Relaxed structures from a DFT study of interstitial H in amorphous In-Ga oxide (In:Ga = 3:1)

They can include metastable forms and reference structures, such as a clean host or a free molecule. Learned potentials proposed many of the starting structures, and made any amorphous part.

A periodic cell (Ga18HIn54O108, charge +1), relaxed in r2SCAN:
181
Lattice="13.3473 0 0 0 13.3473 0 0 0 13.3473" pbc="T T T"
In 10.2 4.49 0.05
O 10.257 0.376 0.266
O 3.65 4.812 0.265
In 7.92 7.049 0.344
Ga 5.537 5.111 0.504
O 7.409 0.591 0.57
In 2.687 8.581 0.831
O 4.439 0.607 0.854
O 1.91 1.59 0.878
In 3.783 2.663 0.867
O 5.814 3.339 0.928
In 10.386 9.835 0.859
In 0.257 10.954 0.918
In 1.748 5.611 1.111
O 9.422 6.029 1.309
O 13.286 6.8 1.322
O 6.66 11.054 1.406
O 11.561 3.858 1.479
In 0.068 2.424 1.632
O 6.312 6.378 1.589
In 2.66 13.046 1.577
O 8.895 8.626 1.765
O 4.744 8.883 1.761
O 9.418 11.603 1.763
In 7.456 2.337 1.893
H 4.357 9.71 2.139
O 3.527 11.125 2.065
O 2.963 6.923 2.217
O 1.321 9.396 2.227
O 11.966 10.041 2.186
Ga 10.329 13.28 2.191
O 11.819 1.24 2.442
O 0.922 4.284 2.49
O 0.872 12.213 2.498
Ga 9.561 7.163 2.782
O 9.078 1.141 2.887
In 12.389 5.319 2.869
In 12.973 8.267 2.937
In 8.012 10.319 2.902
O 3.619 3.085 2.971
O 8.465 3.821 3.057
In 5.228 11.753 3.101
In 5.534 7.422 3.164
In 10.37 2.746 3.28
O 11.279 7.074 3.287
O 3.903 0.05 3.527
O 1.011 1.774 3.488
O 6.335 1.652 3.612
O 11.335 12.406 3.65
In 2.024 10.811 3.711
Ga 4.538 1.786 3.816
In 13.137 0.196 3.892
O 6.711 8.996 3.895
Ga 11.433 10.636 4.037
O 7.036 11.865 4.006
Ga 7.615 5.109 4.055
O 8.346 6.827 4.096
O 11.82 3.84 4.218
O 5.813 5.509 4.189
In 2.425 7.078 4.192
In 1.953 3.421 4.294
O 0.39 6.623 4.255
O 9.663 10.008 4.255
O 12.836 9.593 4.647
O 3.932 10.978 4.779
O 4.3 7.719 4.919
In 7.229 0.338 4.988
O 2.087 9.093 5.055
O 1.481 12.442 5.12
O 2.731 5.253 5.241
O 3.815 1.839 5.579
O 10.117 2.167 5.63
In 7.496 8.241 5.67
In 3.541 12.938 5.686
O 12.495 0.792 5.845
O 8.124 4.647 5.757
Ga 4.002 9.41 5.768
Ga 9.324 11 5.775
In 4.733 5.699 5.99
O 8.806 12.735 5.976
O 0.741 3.557 6.124
Ga 0.575 9.205 6.138
In 12.022 3.07 6.172
In 0.374 5.735 6.227
O 11.08 11.25 6.247
Ga 8.643 3.011 6.268
O 5.574 12.962 6.292
O 7.218 1.857 6.504
O 5.761 9.587 6.51
In 10.652 0.183 6.632
O 11.693 5.352 6.571
O 8.292 9.956 6.848
O 6.34 6.922 6.868
In 0.48 12.701 6.931
O 0.499 7.675 7.149
In 5.038 2.248 7.2
O 9.012 7.167 7.179
O 0.398 10.571 7.335
In 6.484 11.382 7.407
O 5.524 4.296 7.468
Ga 10.744 6.543 7.519
O 3.375 9.357 7.566
In 7.727 5.478 7.652
O 2.699 12.432 7.747
O 3.87 6.515 7.826
O 0.972 1.079 8.075
O 8.726 3.551 8.067
O 11.266 8.297 8.121
O 0.925 5.218 8.217
In 5.219 8.332 8.184
In 11.818 10.614 8.159
O 12.083 12.721 8.228
O 11.978 2.724 8.326
In 1.273 3.179 8.315
O 9.741 0.853 8.442
O 3.228 2.257 8.636
In 9.014 8.867 8.565
Ga 3.258 10.859 8.639
In 7.806 1.544 8.682
Ga 2.31 6.25 8.745
O 5.795 1.4 8.91
O 7.489 12.538 8.905
O 5.051 11.172 9
Ga 2.464 0.449 9.077
O 10.387 5.591 9.131
In 13.106 7.991 9.192
O 7.023 8.878 9.166
In 5.048 5.312 9.357
O 10.048 10.654 9.35
In 12.656 0.975 9.498
In 10.394 3.477 9.475
O 7.166 5.812 9.665
O 1.647 7.532 9.844
In 9.531 12.617 9.812
O 3.039 4.972 9.917
O 12.668 9.928 10.118
O 4.801 7.508 10.182
O 2.417 10.332 10.172
In 5.808 12.662 10.282
O 0.583 2.623 10.383
O 0.942 13.137 10.425
O 3.634 0.158 10.471
In 4.545 2.137 10.506
O 8.632 2.651 10.523
O 9.463 8.096 10.495
Ga 10.441 6.526 10.725
O 11.142 0.417 10.846
O 5.547 3.905 10.79
In 6.904 7.626 10.808
O 12.264 6.944 10.871
In 3.044 8.457 11.007
In 10.792 9.665 11.189
In 0.847 11.162 11.306
In 7.548 4.31 11.352
O 6.051 1.076 11.531
O 11.237 3.744 11.528
O 8.417 12.988 11.473
Ga 12.954 3.232 11.834
In 2.535 4.563 11.796
O 9.281 5.706 11.908
O 3.121 2.531 12.039
In 1.737 0.876 12.129
In 8.785 1.454 12.33
O 5.981 11.818 12.299
O 6.578 5.824 12.444
O 9.48 10.568 12.494
Ga 11.744 0.113 12.568
O 7.084 8.607 12.597
O 3.856 9.303 12.634
O 2.007 6.987 12.693
In 13.233 7.618 12.664
O 12.401 11.729 12.677
O 12.977 1.567 12.823
O 0.738 4.346 12.816
O 0.936 9.518 12.79
O 11.403 8.589 12.89
Ga 5.78 0.199 13.094
O 1.746 12.296 13.075
O 8.5 3.248 13.314
In 5.653 9.952 13.307
In 8.222 11.98 13.34

A periodic cell (Ga18HIn54O108, charge +1), relaxed in HSE06:
181
Lattice="13.3473 0 0 0 13.3473 0 0 0 13.3473" pbc="T T T"
In 10.173 4.49 0.045
O 3.629 4.769 0.249
O 10.278 0.414 0.252
In 7.874 7.022 0.347
Ga 5.519 5.086 0.514
O 7.401 0.581 0.58
O 4.435 0.599 0.85
In 2.674 8.599 0.842
In 10.367 9.824 0.847
O 1.908 1.594 0.913
In 3.781 2.644 0.916
In 0.251 10.981 0.926
O 5.796 3.326 0.979
In 1.727 5.635 1.052
O 9.383 6.031 1.296
O 13.272 6.813 1.304
O 6.674 11.017 1.391
O 11.543 3.882 1.469
In 0.064 2.435 1.643
O 6.255 6.393 1.576
In 2.676 13.035 1.585
O 9.428 11.613 1.743
O 8.891 8.629 1.767
O 4.73 8.881 1.775
In 7.446 2.319 1.926
H 4.35 9.712 2.138
O 3.534 11.124 2.086
O 2.911 6.926 2.199
O 1.312 9.413 2.231
O 11.963 10.033 2.15
Ga 10.345 13.301 2.161
O 11.837 1.257 2.435
O 0.916 4.304 2.446
O 0.888 12.221 2.505
O 9.113 1.181 2.831
Ga 9.553 7.161 2.769
In 12.387 5.326 2.854
In 12.975 8.266 2.925
In 8.017 10.327 2.9
O 3.617 3.052 3.016
O 8.448 3.819 3.067
In 5.22 11.738 3.12
O 11.28 7.074 3.239
In 5.545 7.437 3.174
In 10.372 2.77 3.259
O 3.91 0.032 3.544
O 0.979 1.817 3.507
O 6.34 1.619 3.644
O 11.369 12.41 3.604
In 2.025 10.815 3.719
In 13.144 0.213 3.889
Ga 4.544 1.759 3.859
O 6.742 8.982 3.899
Ga 11.431 10.641 3.966
O 7.031 11.876 3.966
Ga 7.622 5.113 4.075
O 8.372 6.819 4.11
O 11.8 3.862 4.209
O 5.828 5.544 4.204
In 2.414 7.076 4.174
O 9.672 10.047 4.242
In 1.926 3.468 4.26
O 0.386 6.618 4.258
O 12.8 9.587 4.628
O 3.922 10.959 4.785
O 4.28 7.723 4.904
In 7.182 0.297 5.046
O 2.061 9.088 5.048
O 1.497 12.447 5.125
O 2.745 5.257 5.214
O 3.875 1.766 5.632
O 10.124 2.181 5.646
In 7.491 8.234 5.679
In 3.561 12.905 5.714
O 12.493 0.783 5.835
O 8.101 4.628 5.774
Ga 3.988 9.398 5.777
Ga 9.338 11.008 5.776
O 8.829 12.747 5.928
In 4.729 5.719 5.988
O 0.726 3.576 6.106
Ga 0.54 9.205 6.12
In 12.014 3.083 6.162
In 0.36 5.751 6.236
Ga 8.638 3 6.28
O 11.063 11.281 6.293
O 5.593 12.859 6.309
O 7.215 1.848 6.519
O 5.755 9.558 6.514
In 10.656 0.187 6.634
O 11.699 5.355 6.588
O 8.301 9.946 6.831
O 6.344 6.918 6.866
In 0.486 12.709 6.92
O 0.461 7.685 7.146
In 5.044 2.288 7.231
O 9.015 7.152 7.194
O 0.373 10.576 7.309
O 5.502 4.317 7.465
Ga 10.748 6.542 7.538
In 6.484 11.321 7.454
O 3.378 9.353 7.569
In 7.724 5.48 7.653
O 3.882 6.516 7.839
O 2.703 12.417 7.756
O 0.995 1.082 8.069
O 8.721 3.553 8.077
O 11.26 8.296 8.135
O 0.993 5.204 8.185
In 5.215 8.325 8.187
In 11.824 10.654 8.177
O 12.122 12.743 8.228
O 11.937 2.703 8.312
In 1.294 3.172 8.283
O 9.709 0.801 8.431
In 9.033 8.866 8.551
In 7.816 1.546 8.69
O 3.232 2.269 8.662
Ga 3.254 10.846 8.654
Ga 2.323 6.266 8.766
O 5.822 1.426 8.9
O 7.468 12.501 8.939
O 5.052 11.104 9.025
Ga 2.481 0.445 9.081
O 10.406 5.587 9.143
O 7.042 8.862 9.136
In 13.105 8.028 9.195
In 5.051 5.306 9.364
O 10.048 10.661 9.352
In 12.68 0.993 9.486
In 10.393 3.487 9.481
O 7.15 5.811 9.665
O 1.649 7.567 9.825
In 9.519 12.611 9.826
O 3.065 5.035 9.968
O 12.656 9.951 10.119
O 4.809 7.537 10.184
O 2.405 10.329 10.187
O 0.571 2.672 10.346
In 5.796 12.612 10.292
O 3.719 0.11 10.396
O 0.991 13.177 10.444
In 4.583 2.088 10.509
O 8.638 2.648 10.53
O 9.464 8.095 10.481
Ga 10.448 6.531 10.729
O 11.172 0.415 10.815
O 5.55 3.877 10.769
In 6.912 7.636 10.78
O 12.265 6.986 10.874
In 3.043 8.455 11.024
In 10.776 9.657 11.176
In 7.546 4.303 11.345
In 0.856 11.186 11.319
O 6.073 1.036 11.531
O 11.236 3.763 11.525
O 8.456 12.986 11.502
Ga 12.951 3.261 11.808
In 2.559 4.431 11.773
O 9.281 5.701 11.895
O 3.139 2.441 12.038
In 1.696 0.877 12.186
In 8.756 1.453 12.349
O 5.988 11.798 12.308
Ga 11.744 0.145 12.544
O 6.572 5.773 12.462
O 9.48 10.566 12.489
O 7.062 8.566 12.585
O 3.85 9.31 12.649
O 1.987 7.072 12.714
In 13.227 7.669 12.665
O 12.444 11.79 12.682
O 12.99 1.601 12.804
O 0.764 4.357 12.773
O 0.906 9.571 12.8
O 11.396 8.612 12.876
Ga 5.781 0.179 13.099
O 1.772 12.312 13.09
O 8.484 3.249 13.304
In 5.654 9.928 13.308
In 8.215 11.965 13.342

A periodic cell (Ga18HIn54O108, charge -1), relaxed in r2SCAN:
181
Lattice="13.3473 0 0 0 13.3473 0 0 0 13.3473" pbc="T T T"
O 8.481 3.186 0.031
In 10.18 4.401 0.04
In 8.521 12.127 0.14
O 3.659 4.827 0.291
In 7.989 6.985 0.271
O 10.286 0.191 0.353
Ga 5.545 5.127 0.515
O 7.317 0.56 0.63
O 4.346 0.608 0.803
In 3.786 2.676 0.832
O 1.888 1.602 0.858
O 5.823 3.351 0.929
In 10.414 9.76 0.897
In 0.303 10.926 0.857
In 1.909 5.797 1.141
O 9.396 5.921 1.339
O 0.054 6.833 1.321
In 3.096 9.055 1.273
O 6.914 11.116 1.254
O 11.603 3.87 1.468
O 6.33 6.435 1.537
In 0.099 2.523 1.555
In 2.597 13.087 1.639
O 8.91 8.566 1.759
In 7.468 2.338 1.927
O 9.548 11.539 1.926
O 5.085 9.253 2.035
O 3.267 11.113 2.011
O 1.267 9.421 2.213
O 11.99 10.052 2.197
O 3.141 7.115 2.265
Ga 10.415 13.29 2.255
O 11.852 1.314 2.454
O 1.05 4.384 2.473
O 0.77 12.248 2.486
In 12.48 5.322 2.819
Ga 9.579 7.105 2.76
O 9.111 1.138 2.878
O 3.648 3.004 2.948
In 12.998 8.28 2.948
In 8.051 10.305 2.916
In 5.107 11.263 3.025
O 11.337 7.059 3.114
In 5.593 7.497 3.143
O 8.468 3.781 3.161
In 10.39 2.761 3.314
O 1.031 1.844 3.442
O 3.932 13.246 3.478
O 6.326 1.628 3.605
O 11.371 12.476 3.735
Ga 4.517 1.645 3.75
In 1.811 10.814 3.785
In 13.151 0.291 3.896
O 6.871 11.753 3.946
O 6.884 8.929 3.991
Ga 11.452 10.687 4.006
Ga 7.678 5.135 4.12
O 5.888 5.571 4.148
O 11.809 3.932 4.239
O 8.516 6.777 4.176
In 2.477 7.036 4.237
In 2.005 3.442 4.28
O 0.423 6.642 4.267
O 9.716 10.017 4.288
O 12.995 9.79 4.588
O 3.834 10.886 4.768
In 7.148 0.221 4.913
O 4.35 7.692 4.954
O 2.077 9.021 5.074
O 1.466 12.496 5.114
O 2.831 5.203 5.2
H 11.222 8.029 5.378
O 3.775 1.715 5.524
O 10.092 2.209 5.615
In 3.554 12.853 5.641
In 7.519 8.195 5.782
Ga 3.971 9.352 5.8
Ga 9.34 10.984 5.81
O 12.49 0.863 5.85
O 8.093 4.686 5.855
O 8.802 12.732 5.866
In 4.847 5.659 5.973
O 0.722 3.593 6.128
Ga 8.55 2.993 6.216
In 11.975 3.146 6.198
Ga 0.579 9.226 6.162
In 0.334 5.741 6.26
O 11.078 11.294 6.285
O 5.559 12.903 6.324
O 7.171 1.779 6.437
O 5.74 9.526 6.541
In 10.643 0.192 6.591
Ga 10.92 7.202 6.636
O 11.653 5.498 6.705
O 8.272 10.037 6.937
In 0.478 12.739 6.93
O 6.426 6.814 6.972
O 9.078 7.358 7.107
O 0.399 7.693 7.126
In 4.982 2.089 7.167
O 0.424 10.612 7.33
O 5.32 4.122 7.356
In 6.489 11.326 7.438
O 3.332 9.326 7.574
In 8.154 5.575 7.813
O 3.896 6.48 7.822
O 2.696 12.413 7.763
O 8.676 3.428 8.03
O 0.978 1.111 8.064
O 11.268 8.478 8.101
O 0.994 5.255 8.219
In 5.193 8.271 8.209
In 11.836 10.636 8.189
O 12.11 12.746 8.214
O 11.925 2.733 8.319
In 1.318 3.209 8.317
O 9.717 0.806 8.416
In 7.765 1.478 8.584
O 3.226 2.222 8.656
In 9.031 8.908 8.665
Ga 3.241 10.816 8.656
Ga 2.364 6.291 8.831
O 5.764 1.325 8.929
O 7.467 12.528 8.948
O 5.039 11.14 8.982
Ga 2.452 0.431 9.088
In 5.041 5.141 9.191
O 9.915 5.47 9.24
In 13.021 7.904 9.18
O 7.014 8.819 9.21
O 10.069 10.704 9.416
In 12.656 0.994 9.482
In 10.33 3.438 9.464
O 7.048 5.857 9.62
O 1.621 7.627 9.797
O 3.051 4.938 9.935
In 9.51 12.637 9.86
O 12.713 9.91 10.113
O 4.617 7.611 10.201
O 2.493 10.369 10.256
In 5.737 12.627 10.285
O 0.541 2.65 10.352
O 0.97 13.16 10.402
O 3.645 0.158 10.489
In 4.538 2.123 10.53
O 8.513 2.678 10.478
O 9.605 8.152 10.528
O 5.61 3.844 10.698
Ga 10.38 6.493 10.685
O 11.169 0.341 10.815
O 12.228 6.827 10.841
In 6.614 7.605 10.855
In 7.569 4.455 11.209
In 2.873 8.475 11.236
In 10.881 9.715 11.236
In 0.841 11.164 11.262
O 11.188 3.717 11.521
O 8.397 12.958 11.54
O 6.047 1.054 11.637
Ga 12.897 3.178 11.829
In 2.405 4.606 11.819
O 3.096 2.565 12.022
O 9.238 5.746 11.99
In 1.726 0.872 12.146
In 8.158 1.525 12.197
O 5.681 11.755 12.244
O 6.513 5.831 12.398
O 1.915 6.692 12.461
O 7.207 8.577 12.544
Ga 11.698 0.053 12.555
In 13.287 7.568 12.632
O 9.564 10.582 12.558
O 12.418 11.658 12.607
O 1.074 9.444 12.665
O 12.939 1.491 12.78
O 4.056 8.976 12.822
O 0.671 4.15 12.925
O 11.514 8.593 12.917
O 1.719 12.285 13.076
Ga 5.711 0.016 13.167
In 5.834 9.917 13.325

A periodic cell (Ga18HIn54O108, charge -1), relaxed in HSE06:
181
Lattice="13.3473 0 0 0 13.3473 0 0 0 13.3473" pbc="T T T"
In 10.166 4.382 0.042
O 8.523 3.123 0.105
In 8.56 12.136 0.144
O 3.651 4.808 0.303
In 7.965 6.957 0.263
O 10.335 0.163 0.365
Ga 5.542 5.105 0.519
O 7.312 0.543 0.635
O 4.343 0.604 0.797
In 0.331 10.933 0.848
O 1.886 1.603 0.892
In 3.786 2.665 0.856
In 10.409 9.742 0.866
O 5.819 3.338 0.953
In 1.895 5.811 1.126
O 6.985 11.065 1.197
O 9.377 5.914 1.323
O 0.051 6.842 1.307
In 3.12 9.051 1.315
O 11.613 3.884 1.46
O 6.294 6.449 1.517
In 0.093 2.528 1.569
In 2.619 13.073 1.641
O 8.927 8.557 1.749
In 7.48 2.315 1.949
O 9.578 11.523 1.924
O 3.277 11.103 2.037
O 5.104 9.254 2.06
O 12.001 10.028 2.143
O 1.272 9.432 2.206
O 3.1 7.119 2.265
Ga 10.443 13.293 2.253
O 11.867 1.328 2.468
O 1.042 4.4 2.457
O 0.792 12.25 2.488
Ga 9.586 7.094 2.744
In 12.472 5.317 2.822
O 9.142 1.143 2.86
In 13.012 8.269 2.928
In 8.063 10.304 2.894
O 3.644 2.973 2.971
O 11.347 7.055 3.088
In 5.09 11.239 3.066
O 8.463 3.762 3.189
In 5.636 7.503 3.158
In 10.386 2.757 3.324
O 0.996 1.888 3.472
O 3.924 13.232 3.49
O 6.329 1.593 3.615
O 11.414 12.464 3.704
Ga 4.522 1.621 3.771
In 1.803 10.817 3.789
In 13.167 0.297 3.899
Ga 11.447 10.673 3.901
O 6.868 11.761 3.877
O 6.925 8.924 3.998
Ga 7.703 5.131 4.144
O 11.782 3.943 4.246
O 5.919 5.596 4.159
O 8.537 6.767 4.168
In 2.469 7.037 4.236
In 1.992 3.482 4.253
O 0.424 6.632 4.277
O 9.728 10.043 4.28
O 12.962 9.779 4.558
O 3.817 10.873 4.783
In 7.12 0.186 4.933
O 4.338 7.699 4.937
O 2.052 9.02 5.069
O 1.469 12.494 5.121
O 2.861 5.204 5.163
H 11.208 8.025 5.372
O 3.822 1.655 5.555
O 10.09 2.211 5.638
In 3.562 12.831 5.658
O 12.477 0.851 5.845
In 7.518 8.203 5.798
Ga 3.958 9.341 5.81
Ga 9.349 10.997 5.803
O 8.809 12.743 5.82
O 8.107 4.675 5.877
In 4.849 5.681 5.957
O 0.705 3.617 6.123
Ga 0.538 9.228 6.139
Ga 8.543 2.977 6.242
In 11.979 3.125 6.19
In 0.303 5.755 6.282
O 5.577 12.817 6.313
O 7.161 1.764 6.445
O 11.041 11.344 6.354
In 10.635 0.192 6.607
O 5.731 9.508 6.551
O 11.645 5.519 6.735
Ga 10.916 7.22 6.651
O 8.269 10.046 6.926
In 0.474 12.746 6.927
O 6.43 6.814 6.957
O 9.072 7.368 7.12
O 0.37 7.707 7.127
In 4.986 2.106 7.179
O 5.29 4.129 7.315
O 0.39 10.619 7.297
In 6.487 11.292 7.471
O 3.33 9.326 7.576
In 8.152 5.584 7.809
O 3.92 6.484 7.848
O 2.694 12.412 7.768
O 0.988 1.121 8.056
O 8.641 3.412 8.055
O 11.264 8.504 8.104
O 1.069 5.253 8.19
In 5.189 8.271 8.215
In 11.828 10.666 8.201
O 12.146 12.763 8.232
O 11.861 2.708 8.302
In 1.333 3.212 8.299
O 9.68 0.756 8.418
In 7.754 1.453 8.583
O 3.224 2.24 8.671
In 9.03 8.923 8.662
Ga 3.235 10.814 8.656
O 5.765 1.339 8.919
Ga 2.384 6.316 8.863
O 5.03 11.115 8.991
O 7.439 12.509 8.987
Ga 2.454 0.44 9.09
In 5.033 5.092 9.154
In 13.022 7.944 9.179
O 7.02 8.806 9.198
O 9.869 5.455 9.26
O 10.059 10.712 9.424
In 12.667 1.014 9.479
In 10.313 3.437 9.47
O 7.003 5.874 9.595
O 1.612 7.646 9.807
In 9.504 12.633 9.891
O 3.086 4.992 9.981
O 12.7 9.933 10.107
O 4.597 7.715 10.215
O 2.464 10.388 10.25
O 0.502 2.693 10.303
In 5.711 12.601 10.294
O 3.681 0.147 10.45
O 0.999 13.204 10.425
In 4.543 2.103 10.542
O 8.512 2.699 10.509
O 9.609 8.147 10.508
O 5.628 3.815 10.648
Ga 10.377 6.489 10.684
O 11.191 0.337 10.805
O 12.221 6.849 10.821
In 6.578 7.614 10.841
In 7.567 4.486 11.146
In 10.876 9.693 11.215
In 2.854 8.518 11.256
In 0.834 11.19 11.258
O 11.187 3.73 11.523
O 6.042 1.037 11.642
O 8.43 12.994 11.571
Ga 12.9 3.198 11.81
In 2.423 4.602 11.833
O 3.092 2.545 12.024
O 9.231 5.73 11.984
In 1.713 0.879 12.19
In 8.113 1.546 12.209
O 5.668 11.748 12.246
O 6.512 5.789 12.396
Ga 11.718 0.063 12.542
O 1.907 6.699 12.468
O 7.177 8.537 12.539
O 9.606 10.604 12.539
In 13.288 7.578 12.622
O 1.054 9.457 12.635
O 12.476 11.693 12.609
O 12.954 1.511 12.764
O 0.686 4.157 12.896
O 11.511 8.585 12.89
O 4.032 9.017 12.85
O 1.75 12.295 13.09
Ga 5.715 0.001 13.174
In 5.838 9.912 13.318

A periodic cell (Ga18HIn54O108, charge -1), relaxed in r2SCAN:
181
Lattice="13.3473 0 0 0 13.3473 0 0 0 13.3473" pbc="T T T"
In 8.39 12.106 0.036
O 10.274 0.311 0.209
O 3.652 4.834 0.305
In 7.942 7.029 0.311
O 7.429 0.672 0.519
Ga 5.528 5.151 0.521
O 4.428 0.619 0.823
O 1.92 1.566 0.822
In 3.806 2.67 0.807
In 10.404 9.85 0.849
O 5.851 3.373 0.889
In 0.317 10.886 0.855
In 1.944 5.826 1.186
O 9.377 6.008 1.335
In 3.084 9.072 1.282
O 6.898 11.117 1.265
O 0.094 6.86 1.446
In 0.137 2.54 1.498
O 11.593 3.848 1.534
O 6.304 6.443 1.573
In 2.631 13.089 1.601
O 8.928 8.635 1.766
O 9.534 11.63 1.814
In 7.492 2.377 1.867
O 5.077 9.269 2.011
O 3.291 11.131 2.001
O 1.268 9.435 2.25
O 11.975 10.068 2.189
Ga 10.411 13.325 2.178
O 11.891 1.26 2.339
O 3.173 7.144 2.296
O 1.077 4.401 2.477
O 0.792 12.241 2.469
O 9.156 1.213 2.779
In 12.493 5.331 2.849
Ga 9.576 7.159 2.776
O 3.663 3.012 2.923
In 8.051 10.333 2.89
In 12.961 8.299 2.975
In 5.133 11.283 3.017
O 8.466 3.832 3.081
In 10.425 2.821 3.181
O 11.31 7.058 3.245
In 5.548 7.525 3.155
O 1.022 1.855 3.411
O 3.939 13.271 3.484
O 6.366 1.645 3.585
Ga 4.555 1.666 3.726
O 11.338 12.489 3.701
In 13.141 0.289 3.833
In 1.866 10.856 3.768
O 6.896 11.792 3.925
Ga 7.626 5.14 4.049
O 6.841 8.978 3.983
Ga 11.428 10.706 3.993
O 11.854 3.875 4.22
O 5.839 5.6 4.17
O 8.448 6.803 4.154
In 2.016 3.438 4.257
O 0.415 6.648 4.306
In 2.448 7.077 4.251
O 9.692 10.021 4.251
O 12.858 9.692 4.635
O 3.851 10.913 4.761
In 7.108 0.239 4.951
O 4.307 7.732 4.97
O 2.047 9.081 5.066
O 1.473 12.505 5.106
O 2.813 5.219 5.196
O 3.839 1.774 5.516
O 10.094 2.179 5.601
In 3.559 12.896 5.641
In 7.517 8.183 5.737
O 12.483 0.83 5.803
O 8.021 4.618 5.766
Ga 3.958 9.395 5.814
Ga 9.298 10.979 5.776
O 8.769 12.721 5.871
In 4.769 5.692 5.99
In 12.016 3.059 6.144
O 0.75 3.583 6.11
Ga 0.544 9.216 6.145
Ga 8.58 2.973 6.21
In 0.321 5.737 6.25
O 11.041 11.281 6.242
O 5.551 12.886 6.315
O 7.17 1.801 6.474
In 10.61 0.197 6.564
O 11.646 5.367 6.58
O 5.711 9.555 6.568
O 6.315 6.9 6.918
O 8.27 9.962 6.88
In 0.453 12.723 6.902
O 0.434 7.687 7.126
In 5.01 2.227 7.169
O 8.96 7.172 7.203
O 0.369 10.595 7.32
O 5.488 4.265 7.473
Ga 10.707 6.573 7.522
In 6.45 11.326 7.453
O 3.306 9.35 7.589
In 7.704 5.444 7.682
O 3.835 6.474 7.836
O 2.671 12.404 7.75
O 0.952 1.096 8.032
O 8.682 3.509 8.022
O 11.222 8.335 8.071
In 11.773 10.645 8.136
O 0.915 5.241 8.222
In 5.128 8.294 8.239
O 12.058 12.751 8.163
O 11.932 2.706 8.277
In 1.282 3.199 8.295
O 9.681 0.814 8.396
O 3.215 2.249 8.587
In 8.956 8.879 8.619
In 7.753 1.526 8.667
Ga 3.214 10.833 8.687
Ga 2.302 6.246 8.824
O 5.737 1.357 8.892
O 7.446 12.507 8.924
Ga 2.414 0.443 9.042
O 5 11.187 9.02
O 10.299 5.587 9.105
In 13.089 8.03 9.149
O 6.953 8.849 9.206
O 10.021 10.668 9.345
In 10.344 3.459 9.415
In 4.991 5.28 9.381
In 12.625 0.972 9.459
O 7.111 5.804 9.664
O 1.646 7.617 9.792
In 9.469 12.609 9.812
O 2.975 4.905 9.955
O 12.66 9.973 10.049
O 4.671 7.473 10.228
O 0.565 2.615 10.313
O 2.467 10.323 10.268
In 5.751 12.661 10.298
O 0.884 13.102 10.373
O 3.509 0.212 10.504
In 4.501 2.156 10.491
O 8.572 2.638 10.478
O 9.508 8.152 10.499
Ga 10.407 6.55 10.692
O 12.216 7.005 10.75
O 11.127 0.321 10.796
O 5.579 3.871 10.764
In 6.728 7.574 10.841
In 10.841 9.689 11.187
In 2.79 8.422 11.302
In 0.816 11.127 11.264
O 11.162 3.527 11.43
In 7.558 4.318 11.372
O 5.962 1.053 11.518
O 8.383 13.058 11.479
Ga 12.888 3.091 11.785
O 9.213 5.739 11.848
In 2.339 4.568 11.854
O 3.094 2.576 12.024
In 1.781 0.815 12.079
In 8.885 1.533 12.305
O 5.814 11.805 12.275
O 6.534 5.838 12.43
Ga 11.761 0.004 12.505
O 1.824 6.619 12.49
O 7.183 8.599 12.549
O 9.536 10.632 12.48
O 12.397 11.614 12.636
O 12.99 1.411 12.719
In 13.112 7.393 12.701
O 1.019 9.361 12.651
O 4.024 8.976 12.817
H 11.8 5.843 12.945
O 11.468 8.656 12.899
O 0.622 4.018 12.96
Ga 5.797 0.17 13.099
O 1.731 12.235 13.052
O 8.638 3.327 13.294
In 10.378 4.656 13.325
In 5.798 9.944 13.309
